Relaxed structures: amorphous SiO2/HfO2 with an oxide layer of 50% Bi and 50% Ta

Each slab has the added oxide between SiO2 below and HfO2 above. Learned potentials melted, quenched and relaxed it. DFT then relaxed only its middle, for up to 12 steps.

A slab (Bi4Hf24O112Si24Ta4), relaxed in r2SCAN:
168
Lattice="10.5 0 0 0 10.5 0 0 0 30" pbc="T T F"
O 4.412 6.795 5.435
O 7.144 5.593 5.536
O 6.762 8.245 5.575
O 9.366 8.758 5.583
O 7.743 0.365 5.769
O 1.712 7.989 5.765
O 9.973 4.476 6.018
O 1.966 5.513 5.971
Si 6.051 6.814 5.95
Si 2.872 6.86 6.156
Si 7.913 9.271 6.164
O 7.751 3.126 6.314
Si 8.308 4.665 6.34
O 5.55 1.588 6.445
Si 0.274 8.526 6.403
Si 7.18 1.645 6.644
Si 0.908 4.649 6.877
O 0.64 10.018 6.894
O 3.124 0.401 6.996
O 1.903 3.441 7.4
Si 4.538 0.977 7.563
O 5.881 6.712 7.562
O 10.245 7.582 7.603
O 8.402 5.485 7.737
O 3.268 7.054 7.734
O 7.734 9.245 7.813
Si 1.796 0.036 7.865
O 4.245 4.676 7.938
O 7.498 1.3 8.222
O 0.429 5.288 8.309
Si 4.544 6.226 8.32
Si 3.195 3.532 8.412
Si 9.655 6.299 8.388
O 5.365 10.351 8.413
O 4.045 2.17 8.521
O 1.057 1.199 8.76
Si 6.973 10.341 8.771
O 2.264 9.379 8.911
O 2.59 4.381 9.73
O 4.752 6.314 9.905
O 9.412 6.556 9.933
O 7.205 10.165 10.309
Si 0.671 0.916 10.401
Si 1.726 5.518 10.441
O 1.807 7.127 10.398
Si 2.207 8.823 10.397
O 9.569 0.774 10.606
O 7.022 7.288 10.766
O 3.692 8.915 10.975
O 1.253 9.988 11.039
O 1.196 2.206 11.211
Si 5.73 6.422 11.208
Si 8.604 7.231 11.202
O 9.159 8.762 11.266
Si 8.507 10.24 11.269
O 4.8 2.126 11.653
O 1.055 4.845 11.7
O 6.222 5.041 11.851
Si 1.237 3.302 12.436
O 4.803 7.077 12.368
Si 4.314 8.616 12.446
O 8.853 6.49 12.57
O 7.972 0.142 12.716
O 5.584 9.532 12.738
O 2.655 3.314 13.185
Ta 4.468 2.28 13.336
O 10.491 3.108 13.423
O 7.805 3.726 13.415
Si 6.548 4.733 13.428
O 3.067 8.737 13.47
Si 6.662 10.34 13.675
O 3.28 0.833 13.904
O 5.229 3.981 14.049
O 5.972 1.229 14.107
O 6.792 6.027 14.417
Bi 8.611 7.546 14.571
Si 3.127 9.91 14.638
Ta 9.038 3.114 14.77
O 7.197 9.363 14.872
O 8.884 1.364 15.171
Bi 3.003 5.65 15.264
O 1.706 9.979 15.439
O 4.39 9.458 15.509
O 10.346 3.758 16.049
O 1.617 7.018 15.967
O 7.727 3.897 16.132
O 4.662 6.62 16.147
Bi 1.974 2.214 16.215
O 8.565 6.314 16.288
Hf 6.563 5.63 16.581
O 2.929 4.123 16.796
Hf 1.148 8.674 16.818
O 9.607 8.656 16.782
O 3.873 1.402 16.873
Bi 8.097 0.138 16.965
Hf 4.88 8.447 17.14
O 6.729 7.576 17.442
Hf 9.23 4.128 17.698
O 2.99 8.988 17.711
O 5.906 10.166 17.947
O 0.954 1.879 17.966
O 8.491 2.064 17.97
O 5.208 5.038 18.125
O 10.253 5.848 18.228
Hf 8.711 7.32 18.243
O 7.687 5.413 18.433
Ta 4.677 1.317 18.569
O 2.358 5.948 18.72
O 0.837 9.189 18.807
O 6.12 2.36 18.851
Ta 3.454 4.466 18.875
O 8.315 9.274 19.06
O 3.255 2.52 19.181
O 4.684 8.094 19.308
O 9.768 3.526 19.603
Hf 2.842 9.133 19.718
Hf 0.93 2.18 19.913
Hf 8.006 2.218 19.924
O 4.394 0.029 19.97
Hf 6.175 5.552 20.006
Hf 0.77 5.957 19.995
Hf 6.285 9.27 19.958
O 9.756 7.423 20.117
O 9.722 0.957 20.209
Hf 10.094 9.475 20.302
O 1.734 4.097 20.409
O 4.395 4.768 20.424
O 1.792 0.332 20.531
O 7.001 7.408 20.485
O 7.141 0.507 20.616
O 7.264 4.022 20.614
O 1.954 7.568 20.617
O 0.628 2.266 22.187
O 5.874 2.268 22.211
O 0.627 5.765 22.187
O 5.873 5.767 22.209
O 0.627 9.266 22.187
O 5.873 9.266 22.21
O 3.156 2.26 22.396
O 8.401 2.269 22.394
O 3.155 5.762 22.393
O 8.4 5.766 22.395
O 3.156 9.262 22.396
O 8.399 9.267 22.397
Hf 2.042 0.511 22.675
Hf 7.286 0.518 22.692
Hf 2.042 4.011 22.672
Hf 7.286 4.017 22.693
Hf 2.041 7.512 22.672
Hf 7.286 7.516 22.692
Hf 4.621 2.26 23.794
Hf 9.878 2.266 23.774
Hf 4.62 5.761 23.791
Hf 9.878 5.765 23.774
Hf 4.622 9.261 23.794
Hf 9.877 9.265 23.774
O 0.669 0.516 24.142
O 0.672 4.013 24.142
O 0.671 7.516 24.141
O 3.473 0.511 24.215
O 5.917 0.515 24.166
O 8.73 0.519 24.209
O 3.474 4.011 24.209
O 5.917 4.015 24.168
O 8.732 4.018 24.21
O 3.473 7.51 24.21
O 5.917 7.512 24.167
O 8.732 7.516 24.209

A slab (Bi4Hf24O112Si24Ta4), relaxed in r2SCAN:
168
Lattice="10.5 0 0 0 10.5 0 0 0 30" pbc="T T F"
O 4.008 6.889 5.405
O 0.987 2.714 5.543
O 1.86 5.415 5.532
O 1.375 8.033 5.589
O 0.278 0.039 5.736
O 5.607 4.732 5.776
O 6.736 7.254 5.79
O 9.162 8.438 5.943
Si 2.464 6.873 6.002
O 5.872 1.86 6.126
Si 5.41 6.345 6.099
Si 0.933 4.253 6.165
Si 0.179 8.973 6.242
O 9.908 4.815 6.27
Si 1.073 1.298 6.395
O 6.916 9.828 6.389
O 2.594 0.757 6.616
Si 6.163 3.413 6.593
O 7.766 3.491 6.611
Si 7.649 8.38 6.581
Si 6.219 0.589 7.123
Si 8.824 4.387 7.411
O 2.664 7.051 7.622
O 1.383 4.031 7.694
O 5.21 6.527 7.698
O 4.829 0.07 7.819
O 0.377 8.959 7.841
O 0.527 1.597 7.925
Si 3.307 0.58 8.071
O 5.564 3.476 8.093
O 8.032 5.595 8.091
O 7.292 1.156 8.235
O 7.77 8.082 8.191
Si 3.836 6.4 8.549
O 3.392 2.081 8.694
Si 0.557 3.048 8.673
O 9.531 3.603 8.651
O 3.46 4.846 8.672
Si 4.21 3.451 8.957
O 2.446 10.055 9.033
Si 7.897 6.788 9.17
Si 1.131 9.099 9.243
Si 7.454 1.086 9.842
O 4.166 7.18 9.934
O 1.27 7.59 9.884
O 6.644 6.335 10.103
O 9.146 7.14 10.139
O 1.106 3.1 10.204
O 0.13 9.781 10.295
O 6.669 10.278 10.395
O 8.949 1.13 10.502
O 6.692 2.335 10.465
O 4.522 3.624 10.515
Si 0.092 6.986 10.867
Si 5.415 6.944 10.97
O 0.152 5.379 11.112
Si 5.482 2.729 11.419
Si 9.701 10.481 11.394
Si 1.085 4.125 11.473
O 6.097 8.181 11.727
O 2.501 4.778 11.827
Si 6.87 9.569 11.845
O 4.499 1.592 12.049
O 8.494 9.582 12.062
O 4.766 6.083 12.173
O 0.281 7.745 12.289
O 0.255 0.359 12.598
O 6.159 3.544 12.609
O 0.582 3.326 12.823
Si 3.463 5.499 12.909
O 3.275 9.604 12.871
O 6.122 10.302 13.082
Bi 1.284 9.101 13.528
Ta 4.365 0.434 13.561
O 2.617 6.543 13.835
O 3.954 4.312 13.916
Si 5.475 3.695 14.056
O 2.361 1.126 14.245
Ta 0.773 2.081 14.278
O 5.246 2.176 14.662
O 9.707 1.297 14.909
O 6.42 4.682 14.851
Bi 1.211 5.535 15.198
O 4.685 10.358 15.409
O 9.08 8.715 15.649
O 1.15 3.272 15.701
O 5.254 7.641 16.049
Hf 9.004 0.015 16.361
Hf 5.293 1.714 16.73
Bi 5.778 5.436 16.672
O 0.295 6.881 16.742
O 2.546 5.532 16.83
O 7.759 6.326 16.762
O 7 0.334 16.927
Ta 4.591 9.091 16.861
O 3.895 3.102 16.971
O 0.343 0.13 17.077
O 6.665 3.224 17.143
Ta 9.05 7.501 17.215
O 2.827 8.535 17.215
O 3.716 0.477 17.633
Hf 2.289 3.626 17.927
O 8.684 9.213 18.117
Hf 1.88 6.929 18.323
Hf 1.854 10.375 18.326
O 5.545 8.97 18.567
O 1.323 1.938 18.804
O 0.986 5.13 18.789
O 0.881 8.607 18.821
O 5.794 1.581 18.884
O 6.212 5.117 18.974
Hf 7.051 3.262 19.106
Hf 7.135 10.366 19.109
O 8.45 1.466 19.167
O 9.245 6.88 19.153
O 3.417 4.031 19.486
O 3.495 6.914 19.567
O 8.853 3.824 19.796
O 3.062 9.923 20.043
Hf 10.174 1.897 20.18
Bi 4.136 1.521 20.298
Hf 4.789 5.261 20.32
Hf 10.155 5.252 20.285
Hf 9.883 8.667 20.275
Hf 4.545 8.601 20.376
O 8.16 9.533 20.527
O 0.354 0.034 20.604
O 5.813 3.432 20.833
O 5.67 10.387 20.794
O 0.639 3.505 20.904
O 0.571 6.996 20.9
O 5.728 7.008 20.912
O 4.623 1.698 22.487
O 9.874 1.701 22.476
O 4.623 5.197 22.487
O 9.877 5.203 22.473
O 4.619 8.705 22.488
O 9.873 8.712 22.473
O 1.905 1.702 22.678
O 7.151 1.699 22.681
O 1.906 5.199 22.675
O 7.151 5.202 22.673
O 1.902 8.704 22.68
O 7.149 8.702 22.674
Hf 0.791 3.45 22.958
Hf 6.038 3.45 22.967
Hf 0.792 6.951 22.956
Hf 6.037 6.951 22.968
Hf 0.789 10.454 22.961
Hf 6.035 10.451 22.97
Hf 3.375 1.699 24.073
Hf 8.629 1.7 24.064
Hf 3.374 5.197 24.071
Hf 8.627 5.202 24.058
Hf 3.373 8.701 24.074
Hf 8.626 8.702 24.059
O 4.671 3.446 24.443
O 9.922 3.453 24.429
O 4.672 6.949 24.443
O 9.924 6.954 24.426
O 4.671 10.45 24.449
O 9.922 10.454 24.436
O 2.227 3.451 24.494
O 7.482 3.454 24.489
O 2.229 6.948 24.489
O 7.483 6.953 24.487
O 7.481 10.449 24.492
O 2.227 10.452 24.494

A slab (Bi4Hf24O112Si24Ta4), relaxed in r2SCAN:
168
Lattice="10.5 0 0 0 10.5 0 0 0 30" pbc="T T F"
O 7.545 0.778 5.322
O 10.329 0.141 5.438
O 1.851 8.677 5.55
O 4.796 1.503 5.666
O 2.276 0.732 5.816
O 6.737 3.185 5.834
O 2.401 5.958 5.768
O 8.548 8.969 6.046
Si 8.825 0.057 6.051
Si 6.364 1.635 6.079
O 4.416 7.71 6.051
Si 1.202 10.078 6.144
O 6.147 5.694 6.246
Si 2.773 7.508 6.204
O 2.776 3.269 6.326
Si 3.366 1.736 6.433
Si 2.027 4.667 6.736
O 0.393 4.509 6.782
Si 6.69 4.343 6.947
O 9.346 6.672 6.987
Si 5.548 6.995 7.008
Si 8.456 7.984 7.312
O 8.212 4.478 7.489
O 6.854 7.806 7.52
O 8.913 0.657 7.583
Si 9.656 5.201 7.598
O 6.475 1.238 7.662
O 0.888 9.844 7.734
O 2.497 7.604 7.803
O 3.584 1.217 7.949
O 5.593 3.934 8.089
O 2.55 5.073 8.224
O 4.798 6.534 8.368
Si 7.773 1.135 8.645
O 9.142 8.653 8.616
Si 3.217 6.475 8.714
Si 0.05 9.358 9.036
O 10.115 5.268 9.145
O 8.311 2.553 9.289
Si 3.618 1.481 9.497
O 2.443 2.584 9.694
Si 5.352 3.777 9.7
O 1.029 8.405 9.848
O 7.368 0.254 9.934
O 5.045 2.169 9.914
O 10.154 10.455 10.15
O 6.703 4.417 10.318
O 2.818 6.678 10.253
O 4.079 4.406 10.54
O 3.173 0.332 10.566
Si 7.959 3.433 10.63
Si -0.001 5.066 10.715
Si 2.737 3.557 10.944
Si 1.607 7.48 11.003
O 1.334 4.255 11.177
O 9.195 4.268 11.267
O 0.35 6.494 11.393
Si 7.367 0.778 11.486
O 7.322 2.382 11.65
Si 10.154 10.358 11.799
Si 2.481 0.862 11.965
O 0.902 0.887 12.105
O 6.029 0.23 12.193
O 8.738 0.459 12.247
O 3.092 2.43 12.186
O 2.343 8.268 12.177
O 10.321 8.979 12.576
O 4.786 8.593 13.143
O 3.137 0.062 13.214
O 7.328 8.743 13.425
Si 3.22 8.864 13.387
Si 6.024 9.618 13.469
O 5.707 3.517 13.639
Hf 4.749 1.895 13.846
Bi 9.18 7.715 13.986
O 3.529 5.805 14.075
Bi 5.626 5.622 14.349
O 5.622 0.199 14.618
O 0.572 6.594 14.761
O 2.73 8.353 14.807
O 3.83 2.446 15.37
Ta 2.266 6.379 15.365
O 8.74 8.796 15.804
O 5.639 7.675 16.005
O 7.748 6.273 16.062
O 2.199 4.538 16.214
O 5.281 4.719 16.175
O 10.134 2.81 16.423
Bi 8.146 4.285 16.918
Ta 7.409 8.04 16.861
Ta 4.199 3.423 17.042
Bi 4.247 8.952 16.966
O 2.723 6.973 17.086
O 10.015 5.198 17.337
Ta 0.894 3.675 17.366
O 5.476 2.26 17.63
O 6.29 9.59 17.579
O 2.599 2.416 17.672
O 8.18 7.582 18.546
O 4.004 4.627 18.691
O 4.265 7.872 18.819
O 7.97 2.228 18.922
Hf 6.338 0.87 18.998
O 0.585 2.463 18.989
O 1.169 4.928 19.014
O 8.059 4.896 18.981
O 4.264 0.144 19.056
O 0.915 7.467 19.054
O 8.108 10.258 19.133
O 0.853 10.386 19.084
Hf 2.723 6.504 19.198
Hf 2.486 1.091 19.337
Hf 9.721 6.305 19.256
Hf 9.599 1.1 19.556
O 5.896 2.542 20.301
Hf 7.708 3.648 20.517
Hf 4.479 9.014 20.547
O 2.72 2.627 20.578
Hf 4.448 3.941 20.598
Hf 7.827 8.842 20.584
Hf 0.898 8.919 20.577
Hf 0.884 3.746 20.653
O 9.585 7.806 20.716
O 6.133 7.906 20.727
O 2.712 7.866 20.763
O 9.561 2.598 20.934
O 6.188 10.426 20.895
O 2.715 5.192 21.012
O 9.8 5.159 20.95
O 2.581 10.386 21.033
O 6.143 4.965 21.062
O 9.733 10.342 21.105
O 0.911 3.97 22.692
O 4.412 3.97 22.689
O 7.915 3.972 22.687
O 0.904 9.221 22.684
O 4.413 9.22 22.684
O 7.923 9.222 22.684
O 0.911 1.249 22.879
O 4.412 1.245 22.88
O 7.914 1.248 22.876
O 0.91 6.496 22.881
O 4.411 6.495 22.881
O 7.912 6.498 22.876
Hf 2.659 0.134 23.168
Hf 6.165 0.133 23.166
Hf 9.662 0.129 23.17
Hf 2.659 5.381 23.174
Hf 6.162 5.382 23.171
Hf 9.66 5.379 23.172
Hf 0.911 2.715 24.274
Hf 4.413 2.717 24.271
Hf 7.914 2.715 24.27
Hf 0.909 7.968 24.269
Hf 4.412 7.967 24.268
Hf 7.914 7.967 24.267
O 2.662 4.01 24.647
O 6.164 4.009 24.642
O 9.658 4.007 24.646
O 2.658 9.261 24.636
O 6.165 9.26 24.636
O 9.663 9.259 24.647
O 2.662 1.568 24.695
O 6.163 1.568 24.694
O 9.662 1.564 24.697
O 2.66 6.821 24.696
O 6.162 6.82 24.695
O 9.659 6.816 24.697

A slab (Bi4Hf24O112Si24Ta4), relaxed in r2SCAN:
168
Lattice="10.5 0 0 0 10.5 0 0 0 30" pbc="T T F"
O 3.939 5.173 5.437
O 6.318 6.711 5.414
O 8.316 8.392 5.593
O 9.181 1.003 5.734
O 1.421 1.264 5.668
O 1.202 4.577 5.732
O 3.978 0.631 5.869
O 8.992 4.563 5.931
O 10.44 6.802 5.94
O 5.67 9.144 5.901
O 0.269 9.429 5.869
O 6.534 1.057 6.093
Si 5.37 5.598 6.106
Si 6.825 8.054 6.175
Si 0.126 0.5 6.252
O 6.305 4.277 6.262
Si 2.709 4.539 6.325
Si 9.786 8.22 6.299
Si 10.389 5.257 6.413
Si 5.329 0.082 6.543
Si 2.78 1.459 6.537
O 3.137 3.019 6.622
Si 7.97 1.132 6.816
Si 7.769 4.099 6.92
O 8.038 2.604 7.451
O 4.993 6.322 7.506
O 2.613 5.385 7.709
O 7.034 8.044 7.804
O 0.086 0.824 7.864
O 9.595 8.329 7.914
O 8.042 10.459 7.927
O 2.591 0.856 8.038
O 10.423 5.112 8.048
O 5.168 0.045 8.166
O 7.86 4.992 8.27
Si 3.793 6.082 8.55
Si 8.206 8.943 8.493
Si 1.27 0.757 8.965
Si 9.235 4.966 9.14
O 3.314 7.434 9.289
O 9.281 3.441 9.626
O 4.369 5.056 9.654
Si 5.251 0.204 9.785
O 1.016 2.041 9.918
O 1.353 10.015 9.99
O 8.369 8.741 10.074
O 6.818 0.305 10.17
O 9.202 5.904 10.446
O 4.668 1.58 10.476
O 4.62 9.362 10.493
Si 10.153 2.559 10.614
Si 3.728 8.022 10.745
O 6.661 5.798 10.884
O 9.196 1.305 11.014
Si 5.119 5.369 11.043
Si 7.701 0.842 11.416
Si 8.079 5.913 11.646
O 4.433 6.785 11.591
Si 8.793 8.782 11.628
Si 1.351 9.631 11.587
O 2.456 8.407 11.674
O 0.005 3.517 11.821
Si 5.192 2.346 11.854
O 5.007 3.973 11.86
O 10.39 8.933 11.884
O 6.815 2.047 12.048
O 8.318 7.391 12.332
O 8.004 10.019 12.335
O 1.745 0.216 12.683
O 8.119 4.807 12.796
O 4.478 1.702 13.12
Si 0.568 3.701 13.305
O 1.982 2.992 13.352
O 0.794 5.259 13.576
Hf 2.793 1.414 14.081
O 9.969 2.958 14.283
Bi 0.069 6.989 14.337
O 5.672 9.772 14.262
Bi 4.058 8.193 14.463
Hf 8.048 3.85 14.559
O 7.932 1.452 14.783
O 3.091 10.017 15.183
O 6.249 3.989 15.342
O 9.007 5.505 15.27
O 2.043 7.211 15.32
Ta 6.714 0.127 15.51
O 1.254 1.513 15.674
O 3.422 2.619 15.738
Hf 9.743 1.589 16.016
O 4.955 7.071 16.036
O 7.195 8.877 16.25
O 10.439 9.956 16.268
O 5.457 1.033 16.463
O 8.783 3.416 16.559
O 10.2 7.264 16.57
Hf 5.208 3.046 16.726
O 0.881 4.69 16.804
Hf 1.922 10.184 16.771
Hf 8.97 8.888 17.149
O 8.307 0.582 17.235
Hf 1.984 2.858 17.23
Ta 9.45 5.295 17.218
Hf 1.719 6.697 17.295
O 7.908 6.573 17.537
Ta 5.994 6.817 17.587
O 2.44 8.597 17.807
O 10.453 2.019 17.97
O 3.698 3.589 17.992
O 2.433 1.051 18.067
O 6.489 2.703 18.224
O 5.524 5.28 18.446
O 3.127 6.237 18.51
Hf 8.313 2.238 18.696
O 0.204 6.177 18.705
O 5.418 8.151 18.718
O 8.997 4.312 18.865
O 9.247 8.607 18.984
O 1.784 4.011 19.744
Hf 3.818 4.662 19.749
Hf 3.652 8.094 19.787
O 7.58 1.133 20.085
O 1.614 8.17 20.117
Bi 5.425 1.153 20.158
Hf 10.493 4.689 20.245
Bi 0.8 1.246 20.39
Ta 10.352 8.145 20.434
O 9.799 2.769 20.703
O 4.329 2.983 20.798
O 4.014 6.423 20.836
O 4.061 9.79 20.767
O 9.607 6.439 20.93
O 10.029 10.008 20.878
O 0.297 1.163 22.506
O 5.548 1.164 22.508
O 0.298 4.673 22.504
O 5.548 4.669 22.508
O 0.299 8.171 22.505
O 5.548 8.17 22.508
O 3.021 1.174 22.701
O 8.27 1.175 22.701
O 3.021 4.673 22.702
O 8.269 4.673 22.7
O 3.021 8.172 22.701
O 8.272 8.172 22.701
Hf 4.135 2.923 22.994
Hf 9.384 2.925 22.991
Hf 4.136 6.424 22.991
Hf 9.386 6.423 22.989
Hf 4.136 9.923 22.991
Hf 9.386 9.923 22.989
Hf 1.55 1.17 24.09
Hf 6.8 1.171 24.092
Hf 1.549 4.672 24.09
Hf 6.801 4.672 24.092
Hf 1.55 8.171 24.09
Hf 6.802 8.171 24.091
O 0.257 2.924 24.46
O 2.698 2.922 24.518
O 5.507 2.922 24.465
O 7.948 2.924 24.518
O 0.257 6.424 24.462
O 2.698 6.422 24.515
O 5.507 6.426 24.464
O 7.949 6.421 24.516
O 0.257 9.923 24.462
O 2.697 9.922 24.515
O 5.508 9.923 24.464
O 7.949 9.922 24.514

A slab (Bi4Hf24O112Si24Ta4), relaxed in r2SCAN:
168
Lattice="10.5 0 0 0 10.5 0 0 0 30" pbc="T T F"
O 1.486 5.811 5.29
O 2.027 2.975 5.546
O 1.448 0.438 5.584
O 0.643 8.482 5.646
O 9.312 0.175 5.965
O 3.98 1.221 5.961
O 10.128 4.132 6.043
Si 1.259 4.335 6.003
O 6.756 0.891 6.127
Si 1.515 7.2 6.199
O 5.111 9.277 6.208
Si 0.287 9.986 6.206
Si 2.407 1.551 6.28
O 3.102 7.544 6.413
Si 5.26 0.381 6.532
Si 8.188 0.898 6.939
Si 4.492 8.036 7.091
O 7.865 5.227 7.22
O 8.543 2.497 7.266
Si 9.067 4.085 7.298
O 5.612 6.841 7.287
O 1.867 4.511 7.506
O 0.76 6.857 7.605
O 0.387 9.993 7.829
O 2.063 1.444 7.91
O 5.217 0.581 8.133
Si 6.961 6.324 8.085
O 8.077 10.421 8.284
Si 0.943 5.465 8.426
O 10.018 4.666 8.549
O 7.754 7.709 8.518
O 4.125 8.691 8.548
Si 0.948 0.635 8.83
Si 4.861 9.972 9.241
Si 7.729 9.166 9.264
O 6.634 5.387 9.402
O 10.442 1.76 9.498
O 1.641 5.881 9.788
O 6.247 9.424 9.884
O 1.434 10.215 10.06
O 8.399 3.397 10.173
O 3.952 0.239 10.28
O 8.782 9.097 10.475
Si 7.15 4.375 10.575
Si 9.746 2.633 10.702
O 5.982 3.333 11.034
Si 2.149 6.396 11.216
O 2.42 7.995 11.247
O 0.275 3.75 11.309
O 3.012 2.499 11.458
Si 1.633 9.434 11.46
O 3.322 5.31 11.622
Si 3.584 0.966 11.657
O 7.527 5.322 11.826
O 9.394 1.692 11.966
Si 9.115 8.985 12.061
O 0.219 9.196 12.183
O 0.981 6.127 12.299
O 4.98 1.161 12.431
Si 3.246 3.852 12.363
O 2.545 10.445 12.369
Si 5.737 2.596 12.478
O 8.786 7.493 12.607
Si 0.498 4.624 12.662
O 8.239 10.111 12.855
Si 8.345 5.986 13.047
O 7.139 2.233 13.15
Si 8.431 1.217 13.202
O 4.636 3.616 13.183
O 1.886 3.92 13.346
O 9.577 4.912 13.369
O 7.547 6.088 14.428
O 8.942 1.384 14.694
O 0.94 1.39 15.163
O 10.006 9.175 15.165
O 0.594 4.366 15.595
Ta 1.794 2.899 15.679
O 3.771 2.707 15.85
Bi 7.824 7.826 15.779
Ta 9.853 0.231 16.06
O 5.019 7.616 16.093
O 5.41 0.135 16.16
Bi 1.302 7.686 16.157
Bi 9.068 4.715 16.347
O 9.617 6.723 16.3
O 2.792 9.302 16.648
Bi 4.737 5.542 16.775
O 6.501 3.03 16.91
O 2.698 6.261 16.962
O 8.292 10.279 17.03
Ta 5.095 1.872 17.069
O 7.103 6.342 17.12
Ta 4.66 9.169 17.115
O 1.557 2.703 17.433
O 0.565 0.044 17.477
O 4.079 0.251 18.343
O 1.025 8.009 18.322
O 6.099 8.752 18.436
O 4.2 2.622 18.583
O 8.932 4.782 18.64
O 6.38 1.291 18.712
Hf 2.106 9.977 18.667
O 3.828 5.119 18.817
O 3.611 8.264 18.833
O 1.17 4.897 18.943
O 8.636 8.278 18.925
O 6.432 4.768 19.038
O 8.975 1.458 19.052
Hf 7.518 6.524 19.122
Hf 7.691 10.178 19.062
Hf 7.49 3.028 19.248
Hf 2.318 6.57 19.174
Hf 2.276 3.23 19.255
O 1.813 1.294 19.527
Hf 4.816 1.268 20.272
O 0.818 9.783 20.308
Hf 10.424 1.205 20.447
Hf 10.169 4.842 20.387
O 6.029 6.777 20.434
Hf 10.071 8.248 20.379
Hf 4.905 8.512 20.423
Hf 4.996 4.817 20.466
O 0.792 6.668 20.606
O 6.136 10.146 20.565
O 6.041 2.932 20.66
O 0.704 3.112 20.651
O 8.749 6.476 20.803
O 3.561 10.098 20.847
O 8.853 10.083 20.817
O 3.529 3.219 20.892
O 8.667 3.344 20.855
O 3.519 6.592 20.873
O 4.673 1.36 22.511
O 9.92 1.369 22.499
O 4.677 4.862 22.508
O 9.921 4.867 22.502
O 4.677 8.354 22.514
O 9.924 8.364 22.503
O 2.146 1.355 22.695
O 7.392 1.37 22.703
O 2.146 4.854 22.697
O 7.394 4.872 22.707
O 2.15 8.353 22.702
O 7.395 8.366 22.706
Hf 3.262 3.106 22.988
Hf 8.508 3.119 22.987
Hf 3.264 6.603 22.992
Hf 8.51 6.618 22.991
Hf 3.263 10.106 22.993
Hf 8.507 10.119 22.986
Hf 0.673 1.357 24.083
Hf 5.924 1.365 24.096
Hf 0.674 4.855 24.086
Hf 5.923 4.865 24.098
Hf 0.675 8.355 24.087
Hf 5.926 8.362 24.101
O 1.822 3.103 24.509
O 4.63 3.114 24.465
O 7.073 3.116 24.518
O 9.88 3.115 24.459
O 1.819 6.602 24.51
O 4.627 6.606 24.473
O 7.072 6.618 24.524
O 9.878 6.613 24.465
O 1.818 10.105 24.51
O 4.626 10.112 24.472
O 7.069 10.116 24.515
O 9.877 10.118 24.457
